Relaxed structures from a DFT study of atomic O adsorbed on Al-terminated RuAl(100) precovered with 14.0 O per nm²

They can include metastable forms and reference structures, such as a clean host or a free molecule. Learned potentials proposed many of the starting structures, and made any amorphous part.

A slab (Al48O15Ru36), relaxed in rev-vdW-DF2 with the first 48 atoms held:
99
Lattice="10.7907 0 0 -4.1503 9.9606 0 0 0 25" pbc="T T F"
Al 0 0 6
Al 4.15 0.83 6
Al 8.3 1.66 6
Al 1.66 2.49 6
Al 5.81 3.32 6
Al -0.83 4.15 6
Al 3.32 4.98 6
Al 7.471 5.81 6
Al 0.83 6.64 6
Al 4.98 7.471 6
Al -1.66 8.3 6
Al 2.49 9.131 6
Ru 2.075 0.415 7.496
Ru 6.225 1.245 7.496
Ru -0.415 2.075 7.496
Ru 3.735 2.905 7.496
Ru 7.886 3.735 7.496
Ru 1.245 4.565 7.496
Ru 5.395 5.395 7.496
Ru -1.245 6.225 7.496
Ru 2.905 7.056 7.496
Ru 7.055 7.886 7.496
Ru 0.415 8.716 7.496
Ru 4.565 9.546 7.496
Al 0 0 8.993
Al 4.15 0.83 8.993
Al 8.3 1.66 8.993
Al 1.66 2.49 8.993
Al 5.81 3.32 8.993
Al -0.83 4.15 8.993
Al 3.32 4.98 8.993
Al 7.471 5.81 8.993
Al 0.83 6.64 8.993
Al 4.98 7.471 8.993
Al -1.66 8.3 8.993
Al 2.49 9.131 8.993
Ru 2.075 0.415 10.489
Ru 6.225 1.245 10.489
Ru -0.415 2.075 10.489
Ru 3.735 2.905 10.489
Ru 7.886 3.735 10.489
Ru 1.245 4.565 10.489
Ru 5.395 5.395 10.489
Ru -1.245 6.225 10.489
Ru 2.905 7.056 10.489
Ru 7.055 7.886 10.489
Ru 0.415 8.716 10.489
Ru 4.565 9.546 10.489
Al 0.005 0.006 11.929
Al 3.31 4.978 11.946
Al 0.785 6.617 11.903
Al 4.986 7.446 11.947
Al -1.702 8.29 11.912
Al 2.499 9.157 11.933
Al 4.207 0.89 11.976
Al 8.341 1.65 12.037
Al 1.674 2.525 11.951
Al -0.876 4.147 11.974
Al 7.393 5.814 12.049
Al 5.868 3.326 12.071
Ru 2.16 0.411 13.334
Ru 2.781 7.067 13.332
Ru 0.381 8.679 13.301
Ru -0.303 2.039 13.407
Ru 3.728 2.957 13.45
Ru 1.186 4.61 13.385
Ru -1.303 6.297 13.384
Ru 4.598 9.408 13.416
Ru 6.295 1.161 13.465
Ru 7.973 3.749 13.523
Ru 5.272 5.444 13.479
Ru 7.043 8.037 13.486
Al 4.446 0.538 15.103
Al 1.983 2.249 15.14
Al -0.52 3.771 15.224
Al 2.819 8.847 15.222
Al 0.343 6.897 15.294
Al 2.634 5.352 15.364
Al -1.903 8.73 15.381
Al 7.907 5.628 15.486
Al 9.956 0.369 15.618
Al 4.969 3.924 15.563
O 4.425 5.702 15.613
O -1.514 6.835 15.626
Al 5.606 7.207 15.572
O -0.002 8.703 15.565
O 6.219 0.484 15.688
O 2.701 0.68 15.699
O 0.269 2.164 15.671
O 0.726 5.078 15.696
O 2.156 7.166 15.687
O 4.563 8.694 15.677
O -3.685 8.99 15.678
O 3.114 3.565 15.77
O 8.576 3.963 15.763
Al 7.382 2.121 15.929
O 8.751 1.259 16.503
O 6.039 3.044 16.539
O 6.74 6.309 16.53

A slab (Al48O15Ru36), relaxed in rev-vdW-DF2 with the first 48 atoms held:
99
Lattice="10.7907 0 0 -4.1503 9.9606 0 0 0 25" pbc="T T F"
Al 0 0 6
Al 4.15 0.83 6
Al 8.3 1.66 6
Al 1.66 2.49 6
Al 5.81 3.32 6
Al -0.83 4.15 6
Al 3.32 4.98 6
Al 7.471 5.81 6
Al 0.83 6.64 6
Al 4.98 7.471 6
Al -1.66 8.3 6
Al 2.49 9.131 6
Ru 2.075 0.415 7.496
Ru 6.225 1.245 7.496
Ru -0.415 2.075 7.496
Ru 3.735 2.905 7.496
Ru 7.886 3.735 7.496
Ru 1.245 4.565 7.496
Ru 5.395 5.395 7.496
Ru -1.245 6.225 7.496
Ru 2.905 7.056 7.496
Ru 7.055 7.886 7.496
Ru 0.415 8.716 7.496
Ru 4.565 9.546 7.496
Al 0 0 8.993
Al 4.15 0.83 8.993
Al 8.3 1.66 8.993
Al 1.66 2.49 8.993
Al 5.81 3.32 8.993
Al -0.83 4.15 8.993
Al 3.32 4.98 8.993
Al 7.471 5.81 8.993
Al 0.83 6.64 8.993
Al 4.98 7.471 8.993
Al -1.66 8.3 8.993
Al 2.49 9.131 8.993
Ru 2.075 0.415 10.489
Ru 6.225 1.245 10.489
Ru -0.415 2.075 10.489
Ru 3.735 2.905 10.489
Ru 7.886 3.735 10.489
Ru 1.245 4.565 10.489
Ru 5.395 5.395 10.489
Ru -1.245 6.225 10.489
Ru 2.905 7.056 10.489
Ru 7.055 7.886 10.489
Ru 0.415 8.716 10.489
Ru 4.565 9.546 10.489
Al -0.003 0.009 11.932
Al 3.278 4.934 11.933
Al 0.821 6.629 11.881
Al 4.993 7.463 11.94
Al -1.693 8.32 11.886
Al 2.498 9.135 11.927
Al 4.183 0.893 11.966
Al 8.342 1.655 12.035
Al 1.717 2.549 12.001
Al -0.891 4.133 11.985
Al 5.849 3.341 12.06
Al 7.36 5.79 12.087
Ru 2.143 0.408 13.341
Ru -1.266 6.346 13.321
Ru 2.815 7.029 13.334
Ru 0.389 8.681 13.298
Ru 6.267 1.148 13.42
Ru -0.292 2.035 13.408
Ru 1.132 4.65 13.394
Ru 4.576 9.432 13.414
Ru 7.93 3.719 13.547
Ru 5.153 5.466 13.488
Ru 7.075 8.017 13.465
Ru 3.826 2.938 13.552
Al 4.372 0.589 15.08
Al 1.922 2.212 15.144
Al -0.515 3.751 15.245
Al 2.731 8.852 15.178
Al 8.024 5.705 15.26
Al 0.318 6.916 15.318
Al 2.622 5.309 15.4
Al -1.944 8.736 15.386
Al 5.628 7.326 15.496
O -0.007 8.741 15.513
Al 9.883 0.386 15.625
O 4.489 8.742 15.649
O 6.143 0.499 15.698
O 2.607 0.631 15.723
O 0.207 2.11 15.69
O 2.97 3.549 15.661
O 8.603 4.051 15.709
O 0.686 5.094 15.697
O 4.349 5.809 15.686
O -1.52 6.91 15.729
O 2.118 7.168 15.677
O 7 8.855 15.744
Al 5.62 4.536 15.875
Al 7.25 2.021 15.964
O 6.655 6.02 16.327
O 8.687 1.278 16.526
O 6.037 3.074 16.624

A slab (Al48O15Ru36), relaxed in rev-vdW-DF2 with the first 48 atoms held:
99
Lattice="10.7907 0 0 -4.1503 9.9606 0 0 0 25" pbc="T T F"
Al 0 0 6
Al 4.15 0.83 6
Al 8.3 1.66 6
Al 1.66 2.49 6
Al 5.81 3.32 6
Al -0.83 4.15 6
Al 3.32 4.98 6
Al 7.471 5.81 6
Al 0.83 6.64 6
Al 4.98 7.471 6
Al -1.66 8.3 6
Al 2.49 9.131 6
Ru 2.075 0.415 7.496
Ru 6.225 1.245 7.496
Ru -0.415 2.075 7.496
Ru 3.735 2.905 7.496
Ru 7.886 3.735 7.496
Ru 1.245 4.565 7.496
Ru 5.395 5.395 7.496
Ru -1.245 6.225 7.496
Ru 2.905 7.056 7.496
Ru 7.055 7.886 7.496
Ru 0.415 8.716 7.496
Ru 4.565 9.546 7.496
Al 0 0 8.993
Al 4.15 0.83 8.993
Al 8.3 1.66 8.993
Al 1.66 2.49 8.993
Al 5.81 3.32 8.993
Al -0.83 4.15 8.993
Al 3.32 4.98 8.993
Al 7.471 5.81 8.993
Al 0.83 6.64 8.993
Al 4.98 7.471 8.993
Al -1.66 8.3 8.993
Al 2.49 9.131 8.993
Ru 2.075 0.415 10.489
Ru 6.225 1.245 10.489
Ru -0.415 2.075 10.489
Ru 3.735 2.905 10.489
Ru 7.886 3.735 10.489
Ru 1.245 4.565 10.489
Ru 5.395 5.395 10.489
Ru -1.245 6.225 10.489
Ru 2.905 7.056 10.489
Ru 7.055 7.886 10.489
Ru 0.415 8.716 10.489
Ru 4.565 9.546 10.489
Al 4.134 0.888 11.846
Al -0.845 4.133 11.943
Al 7.456 5.777 11.905
Al 4.967 7.478 11.915
Al -1.66 8.271 11.914
Al 0.015 0.052 11.994
Al 8.283 1.661 12.031
Al 5.823 3.314 11.964
Al 3.263 4.958 12.04
Al 0.844 6.692 12.038
Al 2.553 9.103 11.958
Al 1.692 2.494 12.072
Ru -1.332 6.221 13.35
Ru 7.031 7.831 13.313
Ru 0.393 8.91 13.331
Ru 2.167 0.285 13.417
Ru 6.113 1.127 13.397
Ru 7.849 3.77 13.409
Ru 1.132 4.588 13.445
Ru 5.383 5.448 13.367
Ru -0.428 2.135 13.475
Ru 3.879 2.836 13.479
Ru 2.977 7.109 13.489
Ru 4.654 9.518 13.467
Al 7.28 5.868 15.226
O 5.115 0.216 15.308
Al -1.217 4.337 15.283
Al 5.086 7.651 15.314
Al 2.02 8.753 15.346
Al -3.414 9.392 15.338
Al -0.771 7.746 15.363
Al 6.6 2.572 15.472
Al 4.206 4.447 15.468
Al 3.539 1.111 15.558
Al 9.069 1.257 15.583
O 0.499 4.834 15.613
O -1.696 6.168 15.624
O 6.942 7.629 15.603
Al 1.427 3.253 15.74
O 7.686 4.103 15.674
O 5.421 5.762 15.662
Al 1.835 6.109 15.71
O -0.543 2.64 15.76
O 4.831 2.802 15.799
O 3.331 7.575 15.83
O -1.625 9.313 15.778
O 5.619 9.609 15.844
O 0.832 7.551 16.187
O 7.549 1.425 16.367
O 2.203 1.872 16.406
O 2.753 4.716 16.38

A slab (Al48O15Ru36), relaxed in rev-vdW-DF2 with the first 48 atoms held:
99
Lattice="10.7907 0 0 -4.1503 9.9606 0 0 0 25" pbc="T T F"
Al 0 0 6
Al 4.15 0.83 6
Al 8.3 1.66 6
Al 1.66 2.49 6
Al 5.81 3.32 6
Al -0.83 4.15 6
Al 3.32 4.98 6
Al 7.471 5.81 6
Al 0.83 6.64 6
Al 4.98 7.471 6
Al -1.66 8.3 6
Al 2.49 9.131 6
Ru 2.075 0.415 7.496
Ru 6.225 1.245 7.496
Ru -0.415 2.075 7.496
Ru 3.735 2.905 7.496
Ru 7.886 3.735 7.496
Ru 1.245 4.565 7.496
Ru 5.395 5.395 7.496
Ru -1.245 6.225 7.496
Ru 2.905 7.056 7.496
Ru 7.055 7.886 7.496
Ru 0.415 8.716 7.496
Ru 4.565 9.546 7.496
Al 0 0 8.993
Al 4.15 0.83 8.993
Al 8.3 1.66 8.993
Al 1.66 2.49 8.993
Al 5.81 3.32 8.993
Al -0.83 4.15 8.993
Al 3.32 4.98 8.993
Al 7.471 5.81 8.993
Al 0.83 6.64 8.993
Al 4.98 7.471 8.993
Al -1.66 8.3 8.993
Al 2.49 9.131 8.993
Ru 2.075 0.415 10.489
Ru 6.225 1.245 10.489
Ru -0.415 2.075 10.489
Ru 3.735 2.905 10.489
Ru 7.886 3.735 10.489
Ru 1.245 4.565 10.489
Ru 5.395 5.395 10.489
Ru -1.245 6.225 10.489
Ru 2.905 7.056 10.489
Ru 7.055 7.886 10.489
Ru 0.415 8.716 10.489
Ru 4.565 9.546 10.489
Al 0.014 0.023 11.946
Al 3.364 4.991 11.872
Al 7.461 5.801 11.935
Al 0.831 6.633 11.875
Al -1.64 8.299 11.904
Al 4.198 0.82 11.98
Al 1.622 2.462 11.959
Al 5.757 3.296 12.046
Al -0.82 4.103 12.031
Al 4.957 7.485 11.959
Al 2.547 9.152 12.035
Al 8.243 1.679 12.092
Ru -1.212 6.241 13.324
Ru 7.125 7.883 13.337
Ru 2.148 0.327 13.374
Ru 3.579 2.939 13.403
Ru 1.404 4.668 13.364
Ru 5.333 5.488 13.404
Ru 2.837 6.95 13.44
Ru 0.454 8.581 13.378
Ru 4.681 9.51 13.434
Ru -0.388 2.046 13.479
Ru 7.797 3.843 13.451
Ru 6.106 1.217 13.573
Al -1.352 8.082 15.24
Al 3.687 1.26 15.299
Al 1.093 2.99 15.336
Al -1.359 4.439 15.271
Al 6.951 6.156 15.253
Al -3.595 9.68 15.317
O 2.475 5.646 15.371
Al 4.334 7.851 15.449
Al 9.005 1.175 15.452
Al 3.983 4.565 15.542
Al 0.733 6.11 15.504
Al 1.865 9.19 15.543
O -1.141 6.259 15.56
O 5.4 9.363 15.624
O 0.089 1.495 15.723
O 2.843 2.836 15.692
O 7.656 4.555 15.735
O 5.172 6.247 15.675
O -3.183 7.844 15.666
O 0.49 8.002 15.686
O -1.702 9.892 15.694
O 5.361 0.888 15.767
Al 6.608 2.942 15.874
O 0.221 4.326 16.172
O 7.938 1.996 16.487
O 5.162 3.662 16.453
O 3.072 8.422 16.48

A slab (Al48O16Ru36), relaxed in rev-vdW-DF2 with the first 48 atoms held:
100
Lattice="10.7907 0 0 -4.1503 9.9606 0 0 0 25" pbc="T T F"
Al 0 0 6
Al 4.15 0.83 6
Al 8.3 1.66 6
Al 1.66 2.49 6
Al 5.81 3.32 6
Al -0.83 4.15 6
Al 3.32 4.98 6
Al 7.471 5.81 6
Al 0.83 6.64 6
Al 4.98 7.471 6
Al -1.66 8.3 6
Al 2.49 9.131 6
Ru 2.075 0.415 7.496
Ru 6.225 1.245 7.496
Ru -0.415 2.075 7.496
Ru 3.735 2.905 7.496
Ru 7.886 3.735 7.496
Ru 1.245 4.565 7.496
Ru 5.395 5.395 7.496
Ru -1.245 6.225 7.496
Ru 2.905 7.056 7.496
Ru 7.055 7.886 7.496
Ru 0.415 8.716 7.496
Ru 4.565 9.546 7.496
Al 0 0 8.993
Al 4.15 0.83 8.993
Al 8.3 1.66 8.993
Al 1.66 2.49 8.993
Al 5.81 3.32 8.993
Al -0.83 4.15 8.993
Al 3.32 4.98 8.993
Al 7.471 5.81 8.993
Al 0.83 6.64 8.993
Al 4.98 7.471 8.993
Al -1.66 8.3 8.993
Al 2.49 9.131 8.993
Ru 2.075 0.415 10.489
Ru 6.225 1.245 10.489
Ru -0.415 2.075 10.489
Ru 3.735 2.905 10.489
Ru 7.886 3.735 10.489
Ru 1.245 4.565 10.489
Ru 5.395 5.395 10.489
Ru -1.245 6.225 10.489
Ru 2.905 7.056 10.489
Ru 7.055 7.886 10.489
Ru 0.415 8.716 10.489
Ru 4.565 9.546 10.489
Al 8.3 1.66 11.924
Al 5.756 3.358 11.929
Al 0.83 6.64 11.943
Al -1.633 8.309 11.95
Al -4.096 9.923 11.929
Al 4.14 0.839 11.993
Al 1.67 2.482 11.993
Al -0.863 4.09 12.03
Al 3.293 4.972 11.95
Al 7.471 5.749 11.986
Al 4.98 7.532 11.986
Al 2.523 9.191 12.03
Ru 2.057 0.391 13.442
Ru 6.2 1.371 13.445
Ru -0.39 1.949 13.445
Ru 3.754 2.929 13.442
Ru 7.766 3.616 13.421
Ru 1.235 4.576 13.398
Ru 5.32 5.451 13.389
Ru -1.223 6.221 13.383
Ru 2.883 7.06 13.383
Ru 7.131 7.829 13.389
Ru 0.425 8.705 13.398
Ru 4.685 9.664 13.422
Al 3.096 5.062 15.241
Al -1.437 8.219 15.241
O 9.819 0.776 15.282
O 6.782 2.545 15.282
Al 0.83 6.64 15.255
Al 5.68 3.934 15.473
Al 8.674 4.842 15.524
Al 3.776 8.439 15.524
Al 6.77 9.347 15.472
Al 8.3 1.66 15.588
O 3.841 3.34 15.612
O 4.799 5.564 15.624
O -3.139 7.716 15.624
O -2.181 9.941 15.612
Al 5.436 0.12 15.692
Al 0.374 3.2 15.692
O 1.281 4.854 15.666
O -0.985 6.308 15.662
O 2.645 6.973 15.662
O 0.379 8.427 15.666
Al 6.225 6.64 15.813
O 7.231 0.049 16.148
Al 2.905 1.66 16.102
O 9.37 3.271 16.148
O 7.067 5.086 16.283
O 5.383 8.195 16.283
O 4.376 0.993 16.708
O 1.434 2.328 16.707

A slab (Al48O16Ru36), relaxed in rev-vdW-DF2 with the first 48 atoms held:
100
Lattice="10.7907 0 0 -4.1503 9.9606 0 0 0 25" pbc="T T F"
Al 0 0 6
Al 4.15 0.83 6
Al 8.3 1.66 6
Al 1.66 2.49 6
Al 5.81 3.32 6
Al -0.83 4.15 6
Al 3.32 4.98 6
Al 7.471 5.81 6
Al 0.83 6.64 6
Al 4.98 7.471 6
Al -1.66 8.3 6
Al 2.49 9.131 6
Ru 2.075 0.415 7.496
Ru 6.225 1.245 7.496
Ru -0.415 2.075 7.496
Ru 3.735 2.905 7.496
Ru 7.886 3.735 7.496
Ru 1.245 4.565 7.496
Ru 5.395 5.395 7.496
Ru -1.245 6.225 7.496
Ru 2.905 7.056 7.496
Ru 7.055 7.886 7.496
Ru 0.415 8.716 7.496
Ru 4.565 9.546 7.496
Al 0 0 8.993
Al 4.15 0.83 8.993
Al 8.3 1.66 8.993
Al 1.66 2.49 8.993
Al 5.81 3.32 8.993
Al -0.83 4.15 8.993
Al 3.32 4.98 8.993
Al 7.471 5.81 8.993
Al 0.83 6.64 8.993
Al 4.98 7.471 8.993
Al -1.66 8.3 8.993
Al 2.49 9.131 8.993
Ru 2.075 0.415 10.489
Ru 6.225 1.245 10.489
Ru -0.415 2.075 10.489
Ru 3.735 2.905 10.489
Ru 7.886 3.735 10.489
Ru 1.245 4.565 10.489
Ru 5.395 5.395 10.489
Ru -1.245 6.225 10.489
Ru 2.905 7.056 10.489
Ru 7.055 7.886 10.489
Ru 0.415 8.716 10.489
Ru 4.565 9.546 10.489
Al 8.302 1.67 11.948
Al 5.743 3.322 11.937
Al 3.302 4.97 11.944
Al 0.833 6.645 11.934
Al -1.638 8.319 11.945
Al -4.114 9.91 11.927
Al 4.143 0.851 12.002
Al 1.68 2.486 11.979
Al -0.861 4.088 12.04
Al 7.47 5.772 11.971
Al 4.984 7.532 11.993
Al 2.524 9.186 12.013
Ru 2.04 0.397 13.44
Ru -0.353 1.938 13.444
Ru 7.744 3.664 13.418
Ru 1.246 4.584 13.382
Ru 5.331 5.431 13.382
Ru -1.214 6.239 13.365
Ru 2.885 7.062 13.364
Ru 7.13 7.837 13.393
Ru 0.426 8.719 13.383
Ru 4.652 9.662 13.437
Ru 6.222 1.32 13.481
Ru 3.741 2.935 13.453
Al 3.105 5.05 15.233
Al 0.826 6.65 15.233
Al -1.467 8.232 15.227
O 9.767 0.781 15.308
Al 8.552 2.071 15.317
O 6.81 2.5 15.317
Al 5.697 3.903 15.482
Al 8.679 4.927 15.507
Al 6.721 9.35 15.489
O 3.846 3.318 15.612
O 1.288 4.872 15.646
O 4.808 5.534 15.612
O -0.987 6.35 15.641
O 2.646 6.913 15.618
O -3.161 7.721 15.619
O 0.334 8.419 15.644
Al 3.722 8.41 15.583
O -2.223 9.951 15.606
Al 0.422 3.257 15.687
Al 5.39 0.052 15.844
Al 6.211 6.634 15.808
Al 2.875 1.653 16.116
O -1.328 3.436 16.188
O 7.073 5.092 16.279
O 5.364 8.177 16.271
O 2.895 9.757 16.283
O 1.425 2.35 16.72
O 4.303 0.973 16.773

A slab (Al48O16Ru36), relaxed in rev-vdW-DF2 with the first 48 atoms held:
100
Lattice="10.7907 0 0 -4.1503 9.9606 0 0 0 25" pbc="T T F"
Al 0 0 6
Al 4.15 0.83 6
Al 8.3 1.66 6
Al 1.66 2.49 6
Al 5.81 3.32 6
Al -0.83 4.15 6
Al 3.32 4.98 6
Al 7.471 5.81 6
Al 0.83 6.64 6
Al 4.98 7.471 6
Al -1.66 8.3 6
Al 2.49 9.131 6
Ru 2.075 0.415 7.496
Ru 6.225 1.245 7.496
Ru -0.415 2.075 7.496
Ru 3.735 2.905 7.496
Ru 7.886 3.735 7.496
Ru 1.245 4.565 7.496
Ru 5.395 5.395 7.496
Ru -1.245 6.225 7.496
Ru 2.905 7.056 7.496
Ru 7.055 7.886 7.496
Ru 0.415 8.716 7.496
Ru 4.565 9.546 7.496
Al 0 0 8.993
Al 4.15 0.83 8.993
Al 8.3 1.66 8.993
Al 1.66 2.49 8.993
Al 5.81 3.32 8.993
Al -0.83 4.15 8.993
Al 3.32 4.98 8.993
Al 7.471 5.81 8.993
Al 0.83 6.64 8.993
Al 4.98 7.471 8.993
Al -1.66 8.3 8.993
Al 2.49 9.131 8.993
Ru 2.075 0.415 10.489
Ru 6.225 1.245 10.489
Ru -0.415 2.075 10.489
Ru 3.735 2.905 10.489
Ru 7.886 3.735 10.489
Ru 1.245 4.565 10.489
Ru 5.395 5.395 10.489
Ru -1.245 6.225 10.489
Ru 2.905 7.056 10.489
Ru 7.055 7.886 10.489
Ru 0.415 8.716 10.489
Ru 4.565 9.546 10.489
Al 10.776 0.023 11.924
Al 4.163 0.782 11.881
Al 1.671 2.516 11.925
Al 0.795 6.623 11.935
Al 2.529 9.15 11.938
Al 8.277 1.659 12.003
Al 5.827 3.333 11.974
Al -0.836 4.164 11.963
Al 3.374 4.937 11.997
Al 7.419 5.853 12.022
Al 4.919 7.38 12.025
Al -1.661 8.329 12.002
Ru 2.075 0.49 13.337
Ru -0.387 2.086 13.397
Ru 3.792 2.709 13.399
Ru 7.905 3.746 13.412
Ru 1.31 4.527 13.375
Ru -1.268 6.285 13.391
Ru 2.74 7.017 13.435
Ru 6.944 7.992 13.396
Ru 0.548 8.737 13.368
Ru 4.57 9.496 13.411
Ru 6.089 1.28 13.534
Ru 5.369 5.3 13.573
Al -0.792 4.369 14.967
Al 0.324 0.15 15.107
O 7.503 0.43 15.062
Al 8.518 1.877 15.11
O 4.559 1.637 15.18
Al 1.858 2.659 15.236
Al 3.64 0.041 15.437
Al 2.885 8.634 15.51
O 1.972 0.885 15.65
O 0.876 4.174 15.558
Al 2.681 5.17 15.564
O 4.547 5.465 15.582
O -1.019 6.073 15.629
Al 0.27 7.398 15.576
O 1.106 9.07 15.584
O -0.628 1.506 15.668
Al -2.446 7.312 15.726
O 6.884 8.435 15.653
O 8.578 3.6 15.808
O 1.955 6.77 15.827
Al 5.517 7.087 15.819
Al 4.674 3.295 15.884
Al 7.049 4.501 15.959
O -1.139 8.44 16.246
O 3.011 3.554 16.392
O 7.076 6.188 16.427
O 4.283 8.141 16.411
O 6.083 3.397 16.822

A slab (Al48O15Ru36), relaxed in rev-vdW-DF2 with the first 48 atoms held:
99
Lattice="10.7907 0 0 -4.1503 9.9606 0 0 0 25" pbc="T T F"
Al 0 0 6
Al 4.15 0.83 6
Al 8.3 1.66 6
Al 1.66 2.49 6
Al 5.81 3.32 6
Al -0.83 4.15 6
Al 3.32 4.98 6
Al 7.471 5.81 6
Al 0.83 6.64 6
Al 4.98 7.471 6
Al -1.66 8.3 6
Al 2.49 9.131 6
Ru 2.075 0.415 7.496
Ru 6.225 1.245 7.496
Ru -0.415 2.075 7.496
Ru 3.735 2.905 7.496
Ru 7.886 3.735 7.496
Ru 1.245 4.565 7.496
Ru 5.395 5.395 7.496
Ru -1.245 6.225 7.496
Ru 2.905 7.056 7.496
Ru 7.055 7.886 7.496
Ru 0.415 8.716 7.496
Ru 4.565 9.546 7.496
Al 0 0 8.993
Al 4.15 0.83 8.993
Al 8.3 1.66 8.993
Al 1.66 2.49 8.993
Al 5.81 3.32 8.993
Al -0.83 4.15 8.993
Al 3.32 4.98 8.993
Al 7.471 5.81 8.993
Al 0.83 6.64 8.993
Al 4.98 7.471 8.993
Al -1.66 8.3 8.993
Al 2.49 9.131 8.993
Ru 2.075 0.415 10.489
Ru 6.225 1.245 10.489
Ru -0.415 2.075 10.489
Ru 3.735 2.905 10.489
Ru 7.886 3.735 10.489
Ru 1.245 4.565 10.489
Ru 5.395 5.395 10.489
Ru -1.245 6.225 10.489
Ru 2.905 7.056 10.489
Ru 7.055 7.886 10.489
Ru 0.415 8.716 10.489
Ru 4.565 9.546 10.489
Al 8.314 1.669 11.907
Al 5.76 3.375 11.914
Al 3.293 4.97 11.947
Al -4.104 9.926 11.924
Al 4.142 0.807 12.023
Al 1.673 2.473 11.985
Al -0.863 4.088 12.022
Al 7.463 5.749 11.982
Al 0.836 6.651 11.961
Al 4.964 7.531 11.981
Al -1.618 8.321 11.979
Al 2.5 9.18 12.049
Ru 6.242 1.424 13.393
Ru -0.395 1.95 13.446
Ru 3.767 2.921 13.434
Ru 7.775 3.628 13.425
Ru 1.238 4.553 13.381
Ru 5.309 5.449 13.393
Ru -1.235 6.198 13.374
Ru 2.895 7.044 13.408
Ru 7.104 7.83 13.363
Ru 4.665 9.673 13.41
Ru 2.028 0.411 13.454
Ru 0.426 8.656 13.555
Al 0.806 6.631 15.135
Al -1.472 8.234 15.145
O 9.812 0.799 15.29
O 6.78 2.552 15.291
Al 3.072 5.031 15.268
Al 5.447 0.137 15.508
Al 5.673 3.933 15.475
Al 3.722 8.429 15.537
Al 6.723 9.339 15.47
Al 8.29 1.667 15.619
O 3.848 3.299 15.625
O 1.251 4.828 15.623
Al 8.687 4.883 15.554
O 4.77 5.549 15.638
O -3.179 7.706 15.556
O -2.26 9.937 15.612
Al 0.365 3.182 15.706
O -0.969 6.379 15.723
O 2.588 6.965 15.711
Al 6.193 6.636 15.796
O 7.235 0.079 16.112
Al 2.886 1.604 16.089
O 9.363 3.289 16.157
O 7.056 5.097 16.278
O 5.349 8.192 16.27
O 4.337 0.818 16.625
O 1.449 2.331 16.717
